Relaxed surfaces of ReAu5Sb6Bi6 (P-3)

Miller indices refer to the conventional cell with roughly a = 9.6 Å, c = 11.9 Å. A slab's termination, or an adsorbate's site, needn't be the most stable one. Unless it was free, the lattice is the bulk crystal's, which may come from another functional.

A (10-11) slab (20 Au, 24 Bi, 4 Re and 24 Sb atoms), relaxed in RPBE with the first 36 atoms held:
72
Lattice="9.7166 0 0 4.8583 14.8771 0 0 0 26.8495" pbc="T T F"
Bi 8.518 0.37 10.667
Bi 3.76 5.283 10.707
Sb 8.445 10.161 10.742
Sb 9.717 4.038 10.821
Sb 4.858 9.01 10.831
Sb 9.717 13.944 10.813
Au 7.336 12.602 11.637
Au 12.152 12.656 11.558
Au 7.239 2.873 11.68
Au 7.287 7.738 11.659
Au 12.146 7.738 11.659
Au 2.422 2.82 11.759
Sb 4.858 1.532 12.504
Sb 9.717 6.465 12.487
Sb 4.858 11.438 12.496
Sb 6.129 5.315 12.576
Bi 10.815 10.192 12.61
Bi 1.198 0.228 12.65
Sb 2.421 4.172 14.242
Sb 3.692 7.789 14.199
Bi 12.29 14.04 14.203
Bi 7.43 9.028 14.307
Bi 8.63 12.727 14.342
Bi 8.528 2.764 14.381
Re 9.717 0.362 15.103
Au 4.858 5.358 15.128
Au 9.717 5.358 15.128
Au 4.803 10.229 15.097
Au 4.913 0.487 15.16
Re 9.717 10.354 15.154
Bi 2.287 1.688 15.95
Bi 10.905 7.952 15.876
Bi 5.945 12.866 15.914
Sb 7.296 6.544 16.015
Sb 6.025 2.927 16.057
Bi 12.002 11.553 16.054
Bi 12.835 14.343 6.943
Bi 3.047 4.433 7.046
Sb 9.343 12.947 7.31
Bi 9.293 3.012 7.441
Bi 4.365 7.975 7.413
Sb 7.81 9.579 7.888
Au 5.437 0.436 8.305
Re 5.113 5.535 8.427
Au 10.366 5.585 8.383
Au 10.361 10.585 8.367
Re 0.246 0.567 8.46
Au 5.305 10.576 8.465
Bi 6.399 3.138 8.711
Bi 6.621 13.165 8.707
Bi 7.605 6.662 8.825
Sb 12.664 11.963 8.836
Bi 2.697 1.816 8.873
Sb 11.47 8.069 8.908
Bi 9.05 0.865 17.799
Sb 4.034 5.84 17.795
Sb 5.259 9.652 17.817
Bi 9.036 10.889 17.842
Sb 10.18 14.537 17.811
Sb 10.169 4.768 17.87
Au 7.727 8.423 18.345
Au 2.84 3.434 18.43
Au 7.854 3.445 18.403
Au 2.923 8.313 18.444
Au 12.601 13.277 18.499
Au 7.739 13.482 18.484
Sb 5.367 2.37 19.014
Bi 6.677 5.913 19.235
Sb 5.34 12.239 19.248
Sb 10.154 7.37 19.314
Sb 1.89 1.019 19.426
Bi 11.636 10.738 19.58

A (10-11) slab with CO2H added as an adsorbate (20 Au, 24 Bi, 1 C, 1 H, 2 O, 4 Re and 24 Sb atoms), relaxed in RPBE with the first 54 atoms held:
76
Lattice="9.7166 0 0 4.8583 14.8771 0 0 0 26.8495" pbc="T T F"
Bi 11.636 10.738 6.019
Sb 1.89 1.019 6.173
Sb 10.154 7.37 6.286
Bi 6.677 5.913 6.365
Sb 5.34 12.239 6.352
Sb 5.367 2.37 6.585
Au 12.601 13.277 7.1
Au 7.739 13.482 7.116
Au 2.84 3.434 7.169
Au 7.854 3.445 7.197
Au 2.923 8.313 7.155
Au 7.727 8.423 7.255
Sb 10.169 4.768 7.729
Bi 9.05 0.865 7.8
Sb 4.034 5.84 7.805
Sb 5.259 9.652 7.782
Bi 9.036 10.889 7.757
Sb 10.18 14.537 7.789
Sb 6.025 2.927 9.542
Bi 12.002 11.553 9.545
Bi 2.287 1.688 9.65
Sb 7.296 6.544 9.584
Bi 10.905 7.952 9.724
Bi 5.945 12.866 9.685
Au 4.913 0.487 10.44
Re 9.717 10.354 10.446
Re 9.717 0.362 10.496
Au 4.858 5.358 10.471
Au 9.717 5.358 10.471
Au 4.803 10.229 10.503
Bi 8.528 2.764 11.219
Bi 7.43 9.028 11.292
Bi 8.63 12.727 11.257
Sb 2.421 4.172 11.358
Sb 3.692 7.789 11.4
Bi 12.29 14.04 11.397
Bi 1.198 0.228 12.949
Sb 6.129 5.315 13.024
Bi 10.815 10.192 12.99
Sb 4.858 1.532 13.095
Sb 9.717 6.465 13.113
Sb 4.858 11.438 13.104
Au 2.422 2.82 13.841
Au 7.239 2.873 13.919
Au 7.287 7.738 13.941
Au 12.146 7.738 13.941
Au 7.336 12.602 13.963
Au 12.152 12.656 14.041
Sb 9.717 4.038 14.778
Sb 4.858 9.01 14.769
Sb 9.717 13.944 14.786
Bi 8.518 0.37 14.932
Bi 3.76 5.283 14.892
Sb 8.445 10.161 14.858
Sb 11.367 8.119 16.616
Bi 2.63 1.81 16.692
Bi 6.341 3.087 16.757
Bi 7.596 6.715 16.764
Sb 12.644 12.004 16.785
Bi 6.612 13.162 16.885
Au 10.328 5.635 17.087
Re 0.186 0.52 17.179
Au 5.257 10.597 17.155
Au 10.316 10.648 17.24
Au 5.403 0.411 17.272
Re 5.259 5.503 17.4
Sb 7.762 9.619 17.702
Bi 4.3 7.966 18.044
Bi 9.294 3.012 18.069
Sb 9.3 12.972 18.346
Bi 2.893 4.436 18.479
Bi 12.775 14.349 18.721
C 5.735 5.045 19.417
O 6.91 5.617 19.914
O 5.09 4.342 20.219
H 6.953 5.33 20.853

A (10-11) slab with CO2H added as an adsorbate (20 Au, 24 Bi, 1 C, 1 H, 2 O, 4 Re and 24 Sb atoms), relaxed in RPBE with the first 54 atoms held:
76
Lattice="9.7166 0 0 4.8583 14.8771 0 0 0 26.8495" pbc="T T F"
Bi 11.636 10.738 6.019
Sb 1.89 1.019 6.173
Sb 10.154 7.37 6.286
Bi 6.677 5.913 6.365
Sb 5.34 12.239 6.352
Sb 5.367 2.37 6.585
Au 12.601 13.277 7.1
Au 7.739 13.482 7.116
Au 2.84 3.434 7.169
Au 7.854 3.445 7.197
Au 2.923 8.313 7.155
Au 7.727 8.423 7.255
Sb 10.169 4.768 7.729
Bi 9.05 0.865 7.8
Sb 4.034 5.84 7.805
Sb 5.259 9.652 7.782
Bi 9.036 10.889 7.757
Sb 10.18 14.537 7.789
Sb 6.025 2.927 9.542
Bi 12.002 11.553 9.545
Bi 2.287 1.688 9.65
Sb 7.296 6.544 9.584
Bi 10.905 7.952 9.724
Bi 5.945 12.866 9.685
Au 4.913 0.487 10.44
Re 9.717 10.354 10.446
Re 9.717 0.362 10.496
Au 4.858 5.358 10.471
Au 9.717 5.358 10.471
Au 4.803 10.229 10.503
Bi 8.528 2.764 11.219
Bi 7.43 9.028 11.292
Bi 8.63 12.727 11.257
Sb 2.421 4.172 11.358
Sb 3.692 7.789 11.4
Bi 12.29 14.04 11.397
Bi 1.198 0.228 12.949
Sb 6.129 5.315 13.024
Bi 10.815 10.192 12.99
Sb 4.858 1.532 13.095
Sb 9.717 6.465 13.113
Sb 4.858 11.438 13.104
Au 2.422 2.82 13.841
Au 7.239 2.873 13.919
Au 7.287 7.738 13.941
Au 12.146 7.738 13.941
Au 7.336 12.602 13.963
Au 12.152 12.656 14.041
Sb 9.717 4.038 14.778
Sb 4.858 9.01 14.769
Sb 9.717 13.944 14.786
Bi 8.518 0.37 14.932
Bi 3.76 5.283 14.892
Sb 8.445 10.161 14.858
Bi 2.626 1.73 16.642
Sb 11.297 8.078 16.592
Bi 7.583 6.662 16.678
Bi 6.35 3.047 16.767
Sb 12.606 11.967 16.786
Bi 6.542 13.152 16.898
Au 10.327 5.578 17.146
Re 9.864 0.568 17.202
Au 5.228 10.572 17.182
Au 5.363 0.378 17.289
Au 10.285 10.626 17.264
Re 5.343 5.439 17.73
Sb 7.738 9.564 17.686
Bi 4.244 7.898 17.961
Bi 9.291 3.019 18.188
Bi 2.966 4.332 18.421
Sb 9.235 12.942 18.353
Bi 12.735 14.317 18.705
C 6.27 5.496 19.598
O 6.733 4.469 20.111
O 6.329 6.687 20.323
H 6.746 6.45 21.178

A (10-11) slab with CO2H added as an adsorbate (20 Au, 24 Bi, 1 C, 1 H, 2 O, 4 Re and 24 Sb atoms), relaxed in RPBE with the first 54 atoms held:
76
Lattice="9.7166 0 0 4.8583 14.8771 0 0 0 26.8495" pbc="T T F"
Bi 11.636 10.738 6.019
Sb 1.89 1.019 6.173
Sb 10.154 7.37 6.286
Bi 6.677 5.913 6.365
Sb 5.34 12.239 6.352
Sb 5.367 2.37 6.585
Au 12.601 13.277 7.1
Au 7.739 13.482 7.116
Au 2.84 3.434 7.169
Au 7.854 3.445 7.197
Au 2.923 8.313 7.155
Au 7.727 8.423 7.255
Sb 10.169 4.768 7.729
Bi 9.05 0.865 7.8
Sb 4.034 5.84 7.805
Sb 5.259 9.652 7.782
Bi 9.036 10.889 7.757
Sb 10.18 14.537 7.789
Sb 6.025 2.927 9.542
Bi 12.002 11.553 9.545
Bi 2.287 1.688 9.65
Sb 7.296 6.544 9.584
Bi 10.905 7.952 9.724
Bi 5.945 12.866 9.685
Au 4.913 0.487 10.44
Re 9.717 10.354 10.446
Re 9.717 0.362 10.496
Au 4.858 5.358 10.471
Au 9.717 5.358 10.471
Au 4.803 10.229 10.503
Bi 8.528 2.764 11.219
Bi 7.43 9.028 11.292
Bi 8.63 12.727 11.257
Sb 2.421 4.172 11.358
Sb 3.692 7.789 11.4
Bi 12.29 14.04 11.397
Bi 1.198 0.228 12.949
Sb 6.129 5.315 13.024
Bi 10.815 10.192 12.99
Sb 4.858 1.532 13.095
Sb 9.717 6.465 13.113
Sb 4.858 11.438 13.104
Au 2.422 2.82 13.841
Au 7.239 2.873 13.919
Au 7.287 7.738 13.941
Au 12.146 7.738 13.941
Au 7.336 12.602 13.963
Au 12.152 12.656 14.041
Sb 9.717 4.038 14.778
Sb 4.858 9.01 14.769
Sb 9.717 13.944 14.786
Bi 8.518 0.37 14.932
Bi 3.76 5.283 14.892
Sb 8.445 10.161 14.858
Bi 2.616 1.674 16.629
Bi 7.449 6.656 16.644
Sb 11.211 8.056 16.578
Bi 6.32 3.024 16.737
Sb 12.543 11.949 16.786
Bi 6.482 13.148 16.9
Au 10.152 5.594 17.116
Re 9.833 0.591 17.211
Au 5.163 10.569 17.18
Au 5.327 0.36 17.307
Au 10.218 10.614 17.268
Re 5.205 5.405 17.691
Sb 7.663 9.552 17.677
Bi 4.151 7.89 17.942
Bi 9.177 3.004 18.231
Bi 2.821 4.365 18.318
Sb 9.168 12.928 18.356
Bi 12.692 14.298 18.686
O 5.969 5.043 19.551
C 5.414 4.507 20.623
O 4.283 4.027 20.739
H 6.109 4.525 21.487

A (10-11) slab with CO2H added as an adsorbate (20 Au, 24 Bi, 1 C, 1 H, 2 O, 4 Re and 24 Sb atoms), relaxed in RPBE with the first 54 atoms held:
76
Lattice="9.7166 0 0 4.8583 14.8771 0 0 0 26.8495" pbc="T T F"
Bi 11.636 10.738 6.019
Sb 1.89 1.019 6.173
Sb 10.154 7.37 6.286
Bi 6.677 5.913 6.365
Sb 5.34 12.239 6.352
Sb 5.367 2.37 6.585
Au 12.601 13.277 7.1
Au 7.739 13.482 7.116
Au 2.84 3.434 7.169
Au 7.854 3.445 7.197
Au 2.923 8.313 7.155
Au 7.727 8.423 7.255
Sb 10.169 4.768 7.729
Bi 9.05 0.865 7.8
Sb 4.034 5.84 7.805
Sb 5.259 9.652 7.782
Bi 9.036 10.889 7.757
Sb 10.18 14.537 7.789
Sb 6.025 2.927 9.542
Bi 12.002 11.553 9.545
Bi 2.287 1.688 9.65
Sb 7.296 6.544 9.584
Bi 10.905 7.952 9.724
Bi 5.945 12.866 9.685
Au 4.913 0.487 10.44
Re 9.717 10.354 10.446
Re 9.717 0.362 10.496
Au 4.858 5.358 10.471
Au 9.717 5.358 10.471
Au 4.803 10.229 10.503
Bi 8.528 2.764 11.219
Bi 7.43 9.028 11.292
Bi 8.63 12.727 11.257
Sb 2.421 4.172 11.358
Sb 3.692 7.789 11.4
Bi 12.29 14.04 11.397
Bi 1.198 0.228 12.949
Sb 6.129 5.315 13.024
Bi 10.815 10.192 12.99
Sb 4.858 1.532 13.095
Sb 9.717 6.465 13.113
Sb 4.858 11.438 13.104
Au 2.422 2.82 13.841
Au 7.239 2.873 13.919
Au 7.287 7.738 13.941
Au 12.146 7.738 13.941
Au 7.336 12.602 13.963
Au 12.152 12.656 14.041
Sb 9.717 4.038 14.778
Sb 4.858 9.01 14.769
Sb 9.717 13.944 14.786
Bi 8.518 0.37 14.932
Bi 3.76 5.283 14.892
Sb 8.445 10.161 14.858
Bi 2.533 1.776 16.64
Sb 11.407 8.051 16.671
Bi 6.153 3.112 16.82
Bi 7.499 6.645 16.803
Sb 12.595 11.978 16.773
Bi 6.547 13.116 16.774
Au 5.21 0.431 17.249
Re 5.005 5.534 17.229
Au 5.212 10.557 17.165
Au 10.293 10.562 17.195
Re 9.847 0.449 17.331
Au 10.273 5.615 17.273
Sb 7.724 9.572 17.702
Bi 9.125 3.001 17.953
Bi 4.272 7.98 18.217
Sb 9.244 12.893 18.281
Bi 2.924 4.353 18.521
Bi 12.463 14.316 18.671
O 0.942 0.379 19.398
O 9.741 2.262 20.335
C 0.719 1.211 20.352
H 1.217 0.944 21.309

A (10-11) slab with CO2H added as an adsorbate (20 Au, 24 Bi, 1 C, 1 H, 2 O, 4 Re and 24 Sb atoms), relaxed in RPBE with the first 54 atoms held:
76
Lattice="9.7166 0 0 4.8583 14.8771 0 0 0 26.8495" pbc="T T F"
Bi 11.636 10.738 6.019
Sb 1.89 1.019 6.173
Sb 10.154 7.37 6.286
Bi 6.677 5.913 6.365
Sb 5.34 12.239 6.352
Sb 5.367 2.37 6.585
Au 12.601 13.277 7.1
Au 7.739 13.482 7.116
Au 2.84 3.434 7.169
Au 7.854 3.445 7.197
Au 2.923 8.313 7.155
Au 7.727 8.423 7.255
Sb 10.169 4.768 7.729
Bi 9.05 0.865 7.8
Sb 4.034 5.84 7.805
Sb 5.259 9.652 7.782
Bi 9.036 10.889 7.757
Sb 10.18 14.537 7.789
Sb 6.025 2.927 9.542
Bi 12.002 11.553 9.545
Bi 2.287 1.688 9.65
Sb 7.296 6.544 9.584
Bi 10.905 7.952 9.724
Bi 5.945 12.866 9.685
Au 4.913 0.487 10.44
Re 9.717 10.354 10.446
Re 9.717 0.362 10.496
Au 4.858 5.358 10.471
Au 9.717 5.358 10.471
Au 4.803 10.229 10.503
Bi 8.528 2.764 11.219
Bi 7.43 9.028 11.292
Bi 8.63 12.727 11.257
Sb 2.421 4.172 11.358
Sb 3.692 7.789 11.4
Bi 12.29 14.04 11.397
Bi 1.198 0.228 12.949
Sb 6.129 5.315 13.024
Bi 10.815 10.192 12.99
Sb 4.858 1.532 13.095
Sb 9.717 6.465 13.113
Sb 4.858 11.438 13.104
Au 2.422 2.82 13.841
Au 7.239 2.873 13.919
Au 7.287 7.738 13.941
Au 12.146 7.738 13.941
Au 7.336 12.602 13.963
Au 12.152 12.656 14.041
Sb 9.717 4.038 14.778
Sb 4.858 9.01 14.769
Sb 9.717 13.944 14.786
Bi 8.518 0.37 14.932
Bi 3.76 5.283 14.892
Sb 8.445 10.161 14.858
Bi 2.616 1.682 16.61
Sb 11.258 8.071 16.59
Bi 7.501 6.668 16.674
Bi 6.306 3.043 16.761
Sb 12.572 11.964 16.789
Bi 6.503 13.138 16.904
Au 10.22 5.595 17.112
Re 9.84 0.571 17.211
Au 5.184 10.562 17.175
Au 5.318 0.364 17.313
Au 10.256 10.623 17.277
Sb 7.698 9.567 17.665
Re 5.289 5.413 17.825
Bi 4.187 7.893 17.982
Bi 9.21 3.002 18.18
Bi 2.864 4.339 18.283
Sb 9.183 12.923 18.372
Bi 12.701 14.306 18.7
O 6.106 5.275 19.649
O 7.703 6.895 19.881
C 7.037 5.958 20.306
H 7.154 5.571 21.341

A (10-11) slab (20 Au, 24 Bi, 4 Re and 24 Sb atoms), relaxed in RPBE with the first 54 atoms held:
72
Lattice="9.7166 0 0 4.8583 14.8771 0 0 0 26.8495" pbc="T T F"
Bi 11.636 10.738 6.019
Sb 1.89 1.019 6.173
Sb 10.154 7.37 6.286
Bi 6.677 5.913 6.365
Sb 5.34 12.239 6.352
Sb 5.367 2.37 6.585
Au 12.601 13.277 7.1
Au 7.739 13.482 7.116
Au 2.84 3.434 7.169
Au 7.854 3.445 7.197
Au 2.923 8.313 7.155
Au 7.727 8.423 7.255
Sb 10.169 4.768 7.729
Bi 9.05 0.865 7.8
Sb 4.034 5.84 7.805
Sb 5.259 9.652 7.782
Bi 9.036 10.889 7.757
Sb 10.18 14.537 7.789
Sb 6.025 2.927 9.542
Bi 12.002 11.553 9.545
Bi 2.287 1.688 9.65
Sb 7.296 6.544 9.584
Bi 10.905 7.952 9.724
Bi 5.945 12.866 9.685
Au 4.913 0.487 10.44
Re 9.717 10.354 10.446
Re 9.717 0.362 10.496
Au 4.858 5.358 10.471
Au 9.717 5.358 10.471
Au 4.803 10.229 10.503
Bi 8.528 2.764 11.219
Bi 7.43 9.028 11.292
Bi 8.63 12.727 11.257
Sb 2.421 4.172 11.358
Sb 3.692 7.789 11.4
Bi 12.29 14.04 11.397
Bi 1.198 0.228 12.949
Sb 6.129 5.315 13.024
Bi 10.815 10.192 12.99
Sb 4.858 1.532 13.095
Sb 9.717 6.465 13.113
Sb 4.858 11.438 13.104
Au 2.422 2.82 13.841
Au 7.239 2.873 13.919
Au 7.287 7.738 13.941
Au 12.146 7.738 13.941
Au 7.336 12.602 13.963
Au 12.152 12.656 14.041
Sb 9.717 4.038 14.778
Sb 4.858 9.01 14.769
Sb 9.717 13.944 14.786
Bi 8.518 0.37 14.932
Bi 3.76 5.283 14.892
Sb 8.445 10.161 14.858
Bi 2.674 1.794 16.715
Sb 11.457 8.076 16.682
Bi 7.601 6.648 16.77
Sb 12.661 11.969 16.773
Bi 6.38 3.109 16.869
Bi 6.622 13.149 16.88
Au 5.293 10.568 17.148
Re 0.227 0.532 17.157
Re 5.115 5.508 17.175
Au 10.363 5.591 17.221
Au 10.355 10.588 17.245
Au 5.422 0.41 17.293
Sb 7.802 9.564 17.701
Bi 9.284 3.003 18.119
Bi 4.359 7.957 18.158
Sb 9.322 12.938 18.31
Bi 3.041 4.416 18.548
Bi 12.809 14.338 18.68
